Relaxed crystal structures

Ta3I6Br (I4/m), relaxed in r2SCAN+rVV10:
{"group": "I4/m", "cell": {"a": 9.048, "c": 16.123}, "sites": [["Ta", "8h", 0.2093, 0.0635, 0], ["Ta", "4e", 0, 0, 0.1342], ["I", "8h", 0.2022, 0.3782, 0], ["I", "16i", 0.2949, 0.0936, 0.164], ["Br", "4e", 0, 0, 0.3021]]}

LaTaN2I2 (P2/m), relaxed in r2SCAN+rVV10:
{"group": "P2/m", "cell": {"a": 6.891, "b": 3.73, "c": 11.022, "beta": 101.11}, "sites": [["Ta", "2m", 0.8814, 0, 0.1047], ["La", "2n", 0.385, 0.5, 0.1452], ["N", "2m", 0.16, 0, 0.0799], ["N", "2n", 0.7416, 0.5, 0.086], ["I", "2m", 0.6322, 0, 0.3492], ["I", "2n", 0.0901, 0.5, 0.3295]]}

CuTaO2I2 (Cmcm), relaxed in r2SCAN+rVV10:
{"group": "Cmcm", "cell": {"a": 3.856, "b": 34.306, "c": 3.822}, "sites": [["Ta", "4c", 0, 0.0401, 0.25], ["O", "4c", 0, 0.5443, 0.25], ["O", "4c", 0, 0.9808, 0.25], ["I", "4c", 0, 0.8939, 0.25], ["Cu", "4c", 0, 0.2498, 0.25], ["I", "4c", 0, 0.6975, 0.25]]}

TaReS2I2 (Imm2), relaxed in r2SCAN+rVV10:
{"group": "Imm2", "cell": {"a": 7.431, "b": 7.288, "c": 10.411}, "sites": [["Ta", "4c", 0.1874, 0, 0.101], ["Re", "4d", 0, 0.1926, 0.9089], ["S", "4c", 0.2503, 0, 0.8753], ["S", "4d", 0, 0.2628, 0.1336], ["I", "4c", 0.2592, 0, 0.3859], ["I", "4d", 0, 0.2474, 0.6372]]}

TaNI2 (Imm2), relaxed in r2SCAN+rVV10:
{"group": "Imm2", "cell": {"a": 3.95, "b": 13.983, "c": 4.014}, "sites": [["Ta", "2a", 0, 0, 0.045], ["N", "2a", 0, 0, 0.4877], ["I", "4d", 0.5, 0.1449, -0.028]]}
